Relaxed structures from a DFT study of an N vacancy near the interface of Si3N4 on the polar faces of Al0.25Ga0.75N

They can include metastable forms and reference structures, such as a clean host or a free molecule. Learned potentials proposed many of the starting structures, and made any amorphous part.

A periodic cell (Al20Ga55H21N145Si50, net moment 1 μB), relaxed in HSE06:
291
Lattice="11.4786 0 0 -0.4415 11.4701 0 -0.3003 -0.2072 23.7841" pbc="T T T"
H 7.303 10.311 0.011
N 10.203 1.204 0.474
N 0.045 6.63 0.533
N 9.178 4.409 0.676
N 6.997 1.981 0.8
N 3.841 2.715 0.822
N 0.759 3.522 0.831
N 6.097 5.029 0.76
N 2.125 8.901 0.842
N 10.565 9.682 0.825
N 4.317 11.074 0.756
N 8.308 7.373 0.918
N 5.247 8.041 0.911
N 1.64 0.417 0.953
N 3.103 5.806 0.961
N 7.475 10.42 0.999
Ga 8.748 2.5 1.241
Ga 10.144 7.857 1.33
Al 9.254 10.97 1.315
Ga 6.545 0.274 1.417
Ga 3.369 0.893 1.422
Al 0.409 1.68 1.353
Ga 5.692 3.193 1.391
Ga 10.957 4.871 1.389
Ga 7.838 5.573 1.441
Al 4.767 6.268 1.45
Ga 1.79 7.051 1.371
Al 0.84 10.19 1.419
Ga 2.584 4.092 1.452
Ga 6.99 8.632 1.54
Ga 3.903 9.331 1.487
N 9.224 10.937 3.233
N 0.355 1.756 3.27
N 8.79 2.516 3.252
N 10.961 4.846 3.304
N 10.098 7.84 3.292
N 0.857 10.076 3.327
N 6.524 0.203 3.366
N 3.491 0.954 3.373
N 5.658 3.321 3.352
N 2.572 4.053 3.4
N 7.823 5.546 3.365
N 4.823 6.328 3.372
N 1.728 7.112 3.368
N 6.944 8.613 3.449
N 3.893 9.321 3.414
Ga 1.684 0.446 3.91
Ga 10.095 1.242 3.938
Ga 6.994 2.012 3.921
Ga 9.2 4.286 3.949
Al 3.035 5.828 3.915
Ga 10.542 9.646 3.928
Ga 3.899 2.754 3.982
Ga 0.799 3.521 3.962
Al 6.084 5.055 3.971
Ga -0.038 6.606 3.99
Ga 8.326 7.341 3.975
Al 5.21 8.079 4.01
Al 2.133 8.853 3.993
Ga 7.45 10.434 3.966
Ga 4.34 11.143 4.027
N 2.984 5.842 5.845
N 1.683 0.459 5.888
N 10.088 1.225 5.892
N 6.977 1.956 5.895
N 3.882 2.749 5.926
N 0.763 3.544 5.919
N 9.242 4.299 5.901
N 6.096 5.04 5.857
N -0.044 6.557 5.941
N 8.324 7.358 5.913
N 5.18 8.128 5.89
N 2.15 8.85 5.896
N 10.525 9.648 5.88
N 7.413 10.453 5.92
N 4.357 11.128 5.979
Al 6.536 0.212 6.525
Ga 8.751 2.496 6.507
Ga 5.656 3.254 6.526
Ga 2.557 4.05 6.52
Al 10.971 4.802 6.525
Ga 7.861 5.555 6.495
Ga 4.758 6.317 6.507
Al 1.706 7.092 6.492
Ga 10.102 7.872 6.532
Ga 6.963 8.642 6.5
Al 3.88 9.364 6.516
Ga 0.819 10.145 6.546
Ga 9.202 10.914 6.54
Ga 3.441 0.962 6.559
Ga 0.375 1.737 6.554
N 6.519 0.214 8.429
N 8.741 2.498 8.45
N 10.973 4.793 8.424
N 7.807 5.548 8.432
N 1.699 7.094 8.386
N 6.925 8.622 8.447
N 3.897 9.328 8.406
N 3.405 0.997 8.523
N 0.401 1.701 8.526
N 5.612 3.277 8.484
N 2.591 4.006 8.483
N 4.8 6.309 8.466
N 10.085 7.909 8.475
N 0.824 10.188 8.523
N 9.199 10.91 8.493
Ga 9.181 4.304 9.025
Al 6.079 5.027 9.04
Ga -0.066 6.606 9.042
Ga 8.296 7.354 9.011
Al 5.194 8.084 9.011
Ga 10.072 1.233 9.104
Ga 6.963 1.996 9.087
Al 3.877 2.754 9.1
Ga 0.823 3.516 9.134
Ga 2.995 5.814 9.093
Ga 2.132 8.855 9.112
Ga 7.411 10.409 9.072
Ga 4.293 11.13 9.059
Al 1.698 0.451 9.166
Ga 10.54 9.686 9.198
N 6.087 4.992 10.931
N 8.311 7.37 10.923
N 5.166 8.076 10.893
N 10.049 1.292 11.046
N 3.876 2.76 11
N 9.171 4.306 10.951
N 2.922 5.844 11.042
N -0.067 6.654 10.974
N 7.414 10.41 11.032
N 4.245 11.04 11.001
N 1.663 0.449 11.089
N 7.018 1.977 11.059
N 0.789 3.5 11.134
N 2.146 8.805 11.082
N 10.531 9.743 11.23
Ga 10.937 4.869 11.54
Ga 6.939 8.595 11.511
Ga 6.447 0.16 11.584
Al 0.331 1.707 11.647
Al 8.768 2.572 11.577
Ga 5.643 3.219 11.626
Ga 7.822 5.6 11.552
Ga 4.746 6.267 11.55
Ga 10.04 7.905 11.649
Al 3.896 9.258 11.596
Ga 3.454 0.96 11.704
Al 1.625 7.076 11.694
Ga 2.577 4.055 11.784
Ga 9.113 11.025 11.751
Ga 0.92 10.119 11.876
H 0.215 1.499 13.225
H 3.691 1.097 13.283
N 6.112 0.007 13.42
N 8.944 2.934 13.387
N 4.968 6.094 13.446
N 6.893 8.269 13.382
N 10.745 5.229 13.469
N 8.001 5.716 13.473
N 1.314 7.184 13.567
N 9.857 7.825 13.58
N 4.014 8.677 13.552
N 5.563 3.123 13.731
N 2.929 4.266 13.659
N 9.048 -0.004 13.794
N 1.554 9.843 13.829
H 6.532 3.39 13.937
H -0.057 4.575 13.894
Si 9.118 4.557 13.931
H 4.224 9.61 13.942
Si 8.238 7.36 13.979
Si 5.436 7.604 14.037
Si 4.53 4.638 14.211
Si -0.294 6.872 14.155
H 0.429 2.666 14.3
Si 2.35 8.35 14.33
H 9.337 10.969 14.347
Si 5.631 1.333 14.458
Si 6.983 11.173 14.472
Si 8.858 1.712 14.568
N 0.534 3.408 15
N 7.281 1.365 15.145
Si 2.159 3.902 15.13
Si 0.912 10.625 15.135
N 1.528 0.829 15.386
N 9.183 4.325 15.601
N 10.701 10.645 15.608
N 3.369 2.741 15.709
N 5.736 7.638 15.737
N 4.692 0.455 15.767
N 10.103 1.839 15.779
N 6.688 10.128 15.761
N 4.688 4.839 15.938
N -0.433 6.845 15.898
Si 10.602 3.47 16.025
N 2.837 8.057 16.009
Si 3.043 1.174 16.148
Si -0.087 0.822 16.165
H 9.058 5.13 16.201
Si 7.215 8.498 16.196
N 1.925 5.263 16.253
Si 4.427 7.926 16.74
Si 4.533 3.35 16.839
Si 9.802 7.75 16.819
N 1.371 10.084 16.769
Si 5.34 10.828 16.756
H 6.42 2.062 16.899
Si 3.428 5.406 17.047
Si 0.467 5.776 17.009
Si -0.267 10.248 17.229
N 4.302 9.561 17.381
N 11.047 4.238 17.461
Si 2.564 9.167 17.454
N 5.7 2.361 17.562
H 6.818 6.069 17.7
N 2.633 1.363 17.795
N -0.095 0.366 17.9
N 9.396 6.501 17.94
N 4.066 6.706 17.942
N 10.475 8.952 17.92
N 6.888 0.11 18.007
N 7.139 8.742 17.964
N 3.498 4.019 18.055
H 2.128 0.61 18.232
N 0.62 6.742 18.45
H 8.738 2.159 18.567
Si 7.944 6.02 18.651
Si 7.42 10.343 18.698
Si 2.683 2.745 18.795
Si 10.066 3.908 18.907
Si 5.942 1.276 18.981
N 9.656 2.228 18.993
N 8.365 4.451 19.182
Si 10.573 6.545 19.227
N 2.119 8.86 19.192
Si 10.382 0.71 19.297
N 9.01 10.688 19.371
Si 6.525 8.126 19.54
Si 10.163 9.333 19.577
Si 4.287 6.287 19.662
N 5.005 -0.047 19.79
N 1.3 3.042 19.814
Si 1.618 7.272 19.79
N 10.932 5 19.93
N 3.807 2.32 19.995
N 5.438 4.915 20.02
N 2.581 5.87 20.124
N 7.509 6.867 20.108
N 4.916 7.936 20.099
N 6.667 9.755 20.137
N 6.411 2.494 20.198
N 9.914 7.791 20.199
Si 7.115 4.07 20.28
N 2.164 0.328 20.352
Si 1.748 10.072 20.447
Si 1.13 4.67 20.46
Si 3.797 0.749 20.64
Si 4.911 3.376 20.604
Si 4.812 9.75 20.63
N 0.009 9.898 20.562
Si 1.151 1.611 20.9
N 11.011 0.95 21.008
H -0.327 10.726 21.063
Si 8.7 7.38 21.327
N 0.719 7.36 21.409
H 0.195 8.234 21.381
N 3.175 9.895 21.513
Si 7.284 10.101 21.744
N 8.392 0.285 22.008
N 7.36 4.324 22.024
N 0.78 4.829 22.176
N 9.55 6.032 22.218
N 8.212 8.754 22.175
N 5.561 10.164 22.229
H 7.584 0.829 22.326
N 4.091 0.947 22.321
N 4.53 3.647 22.263
Si 9.825 1.263 22.378
N 1.686 2.305 22.389
N 10.118 3.039 22.384
H 5.484 6.144 22.389
Si -0.16 6.239 22.49
Si 8.966 4.407 22.686
Si 5.779 4.753 22.787
Si 4.08 10.834 22.79
Si 3.439 2.417 22.884
Si 0.38 3.351 22.89
H 1.89 8.679 23.606
H 10.215 9.456 23.587
H 7.954 7.326 23.693
H 4.977 7.881 23.675

A periodic cell (Al20Ga55H21N145Si50, charge -1), relaxed in HSE06:
291
Lattice="11.4786 0 0 -0.4415 11.4701 0 -0.3003 -0.2072 23.7841" pbc="T T T"
H 7.245 10.316 0.038
N 10.209 1.216 0.495
N 0.029 6.622 0.52
N 9.163 4.421 0.687
N 7 1.982 0.809
N 3.84 2.721 0.841
N 6.08 5.03 0.756
N 2.124 8.899 0.836
N 10.565 9.682 0.821
N 4.307 11.092 0.793
N 0.754 3.522 0.854
N 8.299 7.375 0.915
N 5.243 8.047 0.915
N 1.64 0.415 0.969
N 3.101 5.808 0.985
N 7.468 10.424 1.016
Ga 8.756 2.507 1.239
Ga 1.771 7.046 1.345
Ga 10.145 7.849 1.307
Al 9.254 10.971 1.302
Ga 6.54 0.279 1.432
Ga 3.365 0.899 1.438
Al 0.411 1.683 1.358
Ga 5.693 3.196 1.389
Ga 10.951 4.882 1.382
Ga 7.825 5.577 1.435
Al 0.839 10.184 1.414
Ga 2.575 4.095 1.454
Al 4.765 6.271 1.45
Ga 6.988 8.632 1.541
Ga 3.896 9.332 1.487
N 9.23 10.925 3.227
N 0.363 1.745 3.276
N 8.795 2.505 3.253
N 10.965 4.837 3.304
N 10.102 7.83 3.28
N 0.864 10.063 3.324
N 6.529 0.196 3.377
N 3.497 0.946 3.385
N 5.664 3.313 3.353
N 2.579 4.044 3.403
N 7.824 5.538 3.362
N 4.832 6.322 3.372
N 1.732 7.105 3.359
N 6.95 8.604 3.45
N 3.898 9.312 3.416
Ga 1.69 0.432 3.906
Ga 10.102 1.227 3.928
Ga 7.001 2.004 3.917
Ga 9.206 4.277 3.936
Al 3.041 5.822 3.896
Ga 10.548 9.632 3.914
Ga 3.905 2.745 3.979
Ga 0.805 3.511 3.951
Al 6.089 5.046 3.966
Ga -0.031 6.599 3.975
Ga 8.334 7.331 3.965
Al 5.217 8.07 4.005
Al 2.14 8.84 3.987
Ga 7.458 10.424 3.959
Ga 4.346 11.131 4.031
N 3.001 5.823 5.832
N 1.701 0.434 5.882
N 10.104 1.197 5.881
N 6.989 1.932 5.889
N 3.896 2.726 5.92
N 0.782 3.519 5.906
N 9.256 4.275 5.889
N 6.106 5.021 5.851
N -0.025 6.539 5.928
N 8.338 7.339 5.904
N 5.194 8.111 5.884
N 2.17 8.831 5.891
N 10.541 9.627 5.869
N 7.427 10.433 5.912
N 4.372 11.106 5.983
Al 6.553 0.186 6.524
Ga 0.392 1.712 6.536
Ga 8.766 2.465 6.486
Ga 5.669 3.231 6.514
Ga 2.575 4.032 6.506
Al 10.993 4.779 6.496
Ga 7.875 5.532 6.475
Ga 4.772 6.302 6.497
Al 1.728 7.072 6.478
Ga 10.12 7.85 6.516
Ga 6.977 8.624 6.491
Al 3.898 9.342 6.52
Ga 0.836 10.12 6.537
Ga 9.215 10.886 6.53
Ga 3.457 0.94 6.556
N 6.545 0.176 8.431
N 8.763 2.447 8.423
N 11.01 4.756 8.386
N 7.828 5.51 8.41
N 1.736 7.067 8.37
N 6.947 8.595 8.434
N 3.929 9.297 8.411
N 3.429 0.966 8.519
N 0.427 1.662 8.504
N 5.631 3.242 8.467
N 2.622 3.978 8.468
N 4.826 6.291 8.454
N 10.114 7.875 8.457
N 0.852 10.153 8.509
N 9.214 10.865 8.48
Ga 9.219 4.256 8.961
Al 6.091 4.995 9.011
Ga -0.029 6.567 9.003
Ga 8.315 7.326 8.977
Al 5.23 8.058 9.028
Ga 10.101 1.183 9.078
Ga 6.983 1.963 9.071
Al 3.901 2.724 9.096
Ga 0.855 3.475 9.106
Ga 3.028 5.784 9.085
Ga 2.162 8.826 9.111
Ga 7.432 10.368 9.091
Ga 4.318 11.1 9.065
Al 1.723 0.414 9.156
Ga 10.568 9.656 9.183
N 9.228 4.226 10.868
N 6.094 4.953 10.892
N -0.008 6.597 10.926
N 8.34 7.318 10.878
N 5.229 8.05 10.919
N 10.089 1.216 11.012
N 7.04 1.944 11.04
N 3.902 2.727 10.996
N 2.974 5.808 11.031
N 4.276 11.01 11.004
N 1.691 0.4 11.072
N 0.831 3.445 11.095
N 2.192 8.773 11.082
N 7.436 10.355 11.063
N 10.566 9.703 11.203
Ga 7.867 5.51 11.418
Al 8.813 2.498 11.511
Ga 10.979 4.809 11.476
Ga 6.472 0.133 11.594
Al 0.361 1.658 11.631
Ga 5.667 3.194 11.62
Ga 4.795 6.243 11.567
Ga 10.087 7.849 11.56
Ga 7.008 8.526 11.586
Al 3.945 9.228 11.614
Ga 3.471 0.925 11.703
Al 1.677 7.036 11.67
Ga 2.6 4.022 11.777
Ga 9.143 10.972 11.764
Ga 0.95 10.076 11.884
H 0.271 1.461 13.209
H 3.649 1.075 13.276
N 9.069 2.806 13.293
N 8.026 5.501 13.29
N 6.109 0.04 13.428
N 10.806 5.123 13.399
N 9.92 7.689 13.432
N 5.003 6.091 13.467
N 1.384 7.136 13.536
N 7.037 8.123 13.471
N 4.084 8.668 13.569
N 5.546 3.142 13.735
N 2.897 4.287 13.656
N 9.045 -0.049 13.826
Si 9.176 4.42 13.816
H -0.012 4.465 13.837
N 1.552 9.796 13.846
H 6.505 3.439 13.945
Si 8.36 7.063 13.903
H 4.27 9.6 13.969
Si -0.23 6.783 14.057
Si 5.522 7.58 14.098
Si 4.495 4.654 14.214
Si 2.391 8.319 14.328
H 0.446 2.609 14.365
H 9.31 10.912 14.397
Si 5.644 1.373 14.472
Si 6.968 11.222 14.496
Si 8.896 1.697 14.563
N 0.523 3.375 15.04
N 7.301 1.423 15.123
Si 2.128 3.936 15.146
Si 0.898 10.56 15.171
N 1.527 0.774 15.394
N 9.126 4.17 15.485
N 3.336 2.776 15.707
N 10.686 10.604 15.658
N 4.68 0.515 15.77
N 10.115 1.799 15.795
N 10.943 6.793 15.769
N 5.814 7.697 15.8
N 6.59 10.243 15.802
N 4.628 4.896 15.933
Si 10.574 3.444 16.047
Si 9.204 7.245 16.036
N 2.868 8.041 16.001
Si 3.031 1.198 16.129
H 8.744 4.87 16.097
Si -0.081 0.787 16.189
N 1.859 5.295 16.262
Si 7.199 8.713 16.335
Si 4.506 3.407 16.827
Si 4.444 7.963 16.755
N 1.332 10.01 16.794
Si 5.277 10.906 16.812
H 6.432 2.151 16.94
Si 0.357 5.801 16.979
Si 3.363 5.456 17.062
Si -0.29 10.232 17.292
N 10.942 4.326 17.427
N 4.254 9.595 17.398
Si 2.534 9.136 17.517
N 5.682 2.448 17.562
N 9.175 6.695 17.688
N 2.633 1.356 17.779
H 6.699 6.096 17.788
N -0.102 0.386 17.922
N 4.037 6.751 17.954
N 6.804 0.202 18.065
N 3.472 4.049 18.051
N 7.064 8.896 18.056
H 2.107 0.614 18.212
N 10.503 9.108 18.222
N 0.503 6.837 18.355
H 8.787 2.264 18.46
Si 7.901 6.096 18.647
Si 10.403 7.458 18.613
Si 2.742 2.726 18.787
Si 7.355 10.475 18.802
Si 5.821 1.379 19.034
N 9.663 2.344 18.965
Si 10.096 4.053 18.974
N 8.367 4.558 19.189
Si 10.363 0.841 19.295
N 2.027 8.865 19.261
N 8.941 10.87 19.476
Si 6.509 8.203 19.585
Si 4.229 6.343 19.677
N 4.009 2.231 19.848
Si 1.459 7.249 19.794
Si 10.108 9.571 19.831
N 4.996 -0.093 19.852
N 1.465 3.01 19.881
N -0.45 4.934 19.997
N 5.399 4.966 20.047
N 2.515 5.903 20.072
N 7.494 6.927 20.113
N 4.896 7.983 20.13
N 6.453 2.564 20.223
N 9.844 7.925 20.159
N 6.66 9.808 20.23
Si 7.122 4.146 20.281
N 2.162 0.328 20.371
Si 1.117 4.642 20.464
Si 1.72 10.066 20.547
Si 4.932 3.403 20.606
Si 3.796 0.724 20.66
Si 4.8 9.761 20.698
Si 1.164 1.622 20.92
N -0.018 9.962 20.873
N 11.001 1.042 21.007
Si 8.712 7.398 21.309
N 0.678 7.385 21.435
H -0.251 10.821 21.364
H 0.177 8.272 21.47
N 3.156 9.895 21.597
Si 7.286 10.124 21.816
N 7.335 4.382 22.038
N 8.385 0.309 22.089
N 0.842 4.835 22.226
N 9.533 6.047 22.212
N 8.239 8.774 22.203
N 4.08 0.965 22.337
N 4.485 3.655 22.252
N 5.551 10.165 22.312
Si 9.819 1.306 22.389
N 1.672 2.286 22.436
N 10.101 3.069 22.432
Si -0.175 6.214 22.424
H 5.416 6.167 22.413
H 7.593 0.838 22.468
Si 8.95 4.437 22.69
Si 5.744 4.775 22.778
Si 4.066 10.851 22.83
Si 3.416 2.424 22.906
Si 0.381 3.371 22.908
H 1.893 8.683 23.599
H 10.222 9.453 23.582
H 7.949 7.33 23.689
H 4.973 7.892 23.68

A periodic cell (Al20Ga55H21N145Si50, charge -1), relaxed in HSE06:
291
Lattice="11.4786 0 0 -0.4415 11.4701 0 -0.3003 -0.2072 23.7841" pbc="T T T"
H 7.257 10.336 0.023
N 10.213 1.214 0.498
N 0.034 6.618 0.517
N 9.173 4.42 0.686
N 7.006 1.982 0.811
N 3.849 2.716 0.84
N 6.086 5.027 0.753
N 2.127 8.899 0.839
N 10.568 9.682 0.822
N 4.321 11.082 0.784
N 0.761 3.517 0.858
N 8.304 7.377 0.904
N 5.246 8.044 0.913
N 1.645 0.414 0.976
N 3.105 5.806 0.992
N 7.475 10.425 1.005
Ga 8.761 2.508 1.241
Ga 1.773 7.045 1.346
Ga 10.149 7.848 1.304
Al 9.257 10.972 1.305
Ga 6.548 0.278 1.432
Ga 3.374 0.893 1.434
Al 0.414 1.682 1.365
Ga 5.699 3.196 1.391
Ga 10.96 4.881 1.383
Ga 7.831 5.578 1.429
Al 0.841 10.184 1.417
Ga 2.581 4.09 1.455
Al 4.77 6.27 1.45
Ga 6.993 8.635 1.532
Ga 3.9 9.329 1.488
N 9.228 10.933 3.229
N 0.361 1.751 3.282
N 8.795 2.514 3.257
N 10.965 4.843 3.306
N 10.1 7.837 3.28
N 0.861 10.069 3.328
N 6.53 0.203 3.378
N 3.498 0.95 3.384
N 5.665 3.32 3.355
N 2.577 4.048 3.406
N 7.824 5.546 3.359
N 4.832 6.329 3.373
N 1.729 7.111 3.361
N 6.95 8.612 3.444
N 3.897 9.318 3.417
Ga 1.689 0.439 3.907
Ga 10.099 1.235 3.935
Ga 7.001 2.012 3.921
Ga 9.205 4.287 3.94
Al 3.04 5.829 3.896
Ga 10.545 9.64 3.918
Ga 3.905 2.751 3.981
Ga 0.802 3.519 3.957
Al 6.09 5.054 3.967
Ga -0.034 6.606 3.979
Ga 8.332 7.34 3.963
Al 5.217 8.078 4.005
Al 2.137 8.847 3.989
Ga 7.458 10.43 3.962
Ga 4.346 11.138 4.031
N 2.994 5.839 5.834
N 1.692 0.45 5.886
N 10.095 1.214 5.89
N 6.985 1.949 5.896
N 3.892 2.741 5.923
N 0.771 3.536 5.916
N 9.249 4.293 5.895
N 6.102 5.036 5.853
N -0.035 6.553 5.933
N 8.332 7.354 5.903
N 5.19 8.125 5.884
N 2.161 8.845 5.893
N 10.532 9.643 5.873
N 7.421 10.447 5.916
N 4.366 11.121 5.983
Al 6.546 0.202 6.526
Ga 0.383 1.727 6.544
Ga 8.76 2.487 6.497
Ga 5.664 3.249 6.519
Ga 2.568 4.047 6.505
Al 10.981 4.796 6.512
Ga 7.869 5.551 6.484
Ga 4.766 6.316 6.499
Al 1.718 7.087 6.481
Ga 10.11 7.866 6.521
Ga 6.972 8.637 6.495
Al 3.89 9.357 6.517
Ga 0.826 10.136 6.541
Ga 9.208 10.904 6.54
Ga 3.449 0.955 6.556
N 6.532 0.2 8.432
N 8.752 2.481 8.438
N 10.988 4.783 8.41
N 7.817 5.54 8.419
N 1.718 7.088 8.374
N 6.937 8.615 8.438
N 3.915 9.318 8.407
N 3.413 0.987 8.519
N 0.409 1.685 8.516
N 5.622 3.269 8.474
N 2.608 3.999 8.466
N 4.816 6.31 8.457
N 10.099 7.901 8.461
N 0.835 10.176 8.515
N 9.203 10.895 8.495
Ga 9.19 4.29 8.997
Al 6.088 5.022 9.025
Ga -0.048 6.601 9.02
Ga 8.308 7.351 9
Al 5.216 8.08 9.026
Ga 10.082 1.216 9.098
Ga 6.972 1.986 9.075
Al 3.888 2.745 9.09
Ga 0.843 3.5 9.107
Ga 3.015 5.806 9.079
Ga 2.148 8.85 9.109
Ga 7.418 10.389 9.092
Ga 4.303 11.121 9.06
Al 1.707 0.437 9.162
Ga 10.552 9.674 9.197
N 9.185 4.277 10.916
N 6.091 4.987 10.908
N -0.035 6.638 10.948
N 8.335 7.361 10.899
N 5.204 8.078 10.911
N 10.058 1.269 11.044
N 7.025 1.971 11.043
N 3.886 2.75 10.988
N 2.952 5.833 11.024
N 4.254 11.037 10.998
N 1.668 0.431 11.082
N 0.818 3.477 11.097
N 2.169 8.803 11.076
N 7.417 10.385 11.059
N 10.543 9.729 11.218
Al 8.773 2.55 11.548
Ga 10.963 4.841 11.457
Ga 7.832 5.595 11.515
Ga 6.453 0.158 11.584
Al 0.345 1.695 11.634
Ga 5.65 3.22 11.607
Ga 4.771 6.27 11.557
Ga 10.056 7.881 11.644
Ga 6.985 8.553 11.596
Al 3.921 9.255 11.608
Ga 3.457 0.952 11.698
Al 1.663 7.068 11.664
Ga 2.596 4.05 11.773
Ga 9.12 10.999 11.753
Ga 0.926 10.1 11.888
H 0.228 1.531 13.217
H 3.647 1.106 13.275
N 6.086 0.066 13.412
N 8.961 2.894 13.369
N 10.793 5.141 13.38
N 8.027 5.664 13.391
N 4.981 6.111 13.448
N 1.396 7.153 13.531
N 9.955 7.765 13.538
N 6.986 8.185 13.46
N 2.934 4.282 13.65
N 4.04 8.698 13.555
N 5.552 3.145 13.704
N 9.012 -0.027 13.83
H -0.02 4.485 13.814
Si 9.16 4.526 13.791
N 1.515 9.824 13.844
H 6.524 3.406 13.895
H 4.251 9.622 13.962
Si -0.201 6.787 14.061
Si 5.48 7.61 14.07
Si 4.538 4.66 14.199
Si 8.368 7.277 14.158
H 0.463 2.652 14.336
Si 2.37 8.353 14.332
H 9.28 10.923 14.396
Si 5.602 1.376 14.459
Si 8.864 1.675 14.545
Si 6.919 11.213 14.497
N 0.557 3.417 15.014
N 7.272 1.435 15.126
Si 2.188 3.927 15.137
Si 0.856 10.602 15.156
N 1.489 0.817 15.387
N 9.243 4.474 15.578
N 10.64 10.66 15.639
N 3.366 2.75 15.694
N 4.647 0.501 15.763
N 10.079 1.886 15.781
N -0.387 6.495 15.757
N 5.71 7.692 15.76
N 6.5 10.233 15.773
N 4.727 4.836 15.924
H 8.388 4.064 15.955
Si 9.389 6.322 16.003
N 2.807 8.066 16.015
Si 3.012 1.187 16.125
Si 10.665 3.477 16.057
Si -0.121 0.829 16.189
Si 7.186 8.664 16.186
N 1.996 5.245 16.288
Si 4.398 7.975 16.748
Si 4.561 3.344 16.81
N 1.294 10.052 16.776
Si 5.247 10.885 16.804
H 6.454 2.045 16.926
Si 0.524 5.705 17.028
Si 3.494 5.404 17.072
Si -0.332 10.254 17.263
N 4.211 9.6 17.408
N 11.066 4.243 17.485
Si 2.489 9.159 17.495
N 5.733 2.397 17.553
H 6.753 6.019 17.748
N 9.232 6.597 17.676
N 2.623 1.351 17.775
N -0.133 0.405 17.909
N 4.086 6.729 17.947
N 6.81 0.164 18.05
N 7.078 8.854 17.979
N 3.564 4.003 18.056
H 2.079 0.62 18.204
N 10.514 9.095 18.184
N 0.55 6.814 18.341
Si 10.439 7.442 18.542
Si 7.932 6.05 18.639
H 8.712 2.279 18.672
Si 7.368 10.422 18.745
Si 2.781 2.707 18.79
Si 5.846 1.34 19.037
N 9.666 2.327 19.006
Si 10.142 4.019 19.016
N 8.403 4.523 19.206
N 2.02 8.858 19.247
Si 10.356 0.814 19.309
Si 6.525 8.18 19.519
N 8.951 10.835 19.459
Si 4.258 6.331 19.675
N 4.042 2.194 19.845
Si 1.48 7.238 19.793
Si 10.121 9.535 19.803
N 5.018 -0.119 19.852
N 1.511 3.001 19.892
N -0.407 4.921 20.018
N 5.426 4.942 20.049
N 2.543 5.891 20.073
N 7.515 6.91 20.072
N 9.873 7.881 20.102
N 4.919 7.962 20.114
N 6.481 2.539 20.221
N 6.679 9.775 20.19
Si 7.142 4.124 20.288
N 2.175 0.311 20.369
Si 1.161 4.631 20.482
Si 1.728 10.049 20.539
Si 4.957 3.375 20.602
Si 3.814 0.692 20.661
Si 4.826 9.732 20.68
Si 1.183 1.607 20.922
N -0.013 9.941 20.851
N 11.019 1.019 21.014
Si 8.742 7.377 21.268
H -0.258 10.798 21.341
N 0.697 7.372 21.432
H 0.19 8.257 21.46
N 3.175 9.878 21.583
Si 7.315 10.099 21.776
N 7.35 4.369 22.041
N 8.407 0.288 22.074
N 4.501 3.635 22.245
N 0.872 4.825 22.241
N 9.55 6.032 22.196
N 8.281 8.758 22.16
N 4.095 0.945 22.337
N 5.579 10.142 22.291
H 7.609 0.811 22.447
Si 9.834 1.293 22.391
N 1.684 2.269 22.441
N 10.117 3.059 22.431
Si -0.159 6.199 22.416
H 5.423 6.154 22.404
Si 8.965 4.428 22.689
Si 5.753 4.764 22.773
Si 4.091 10.829 22.819
Si 3.431 2.407 22.904
Si 0.396 3.359 22.912
H 1.893 8.683 23.602
H 10.223 9.454 23.582
H 7.961 7.327 23.676
H 4.974 7.889 23.678
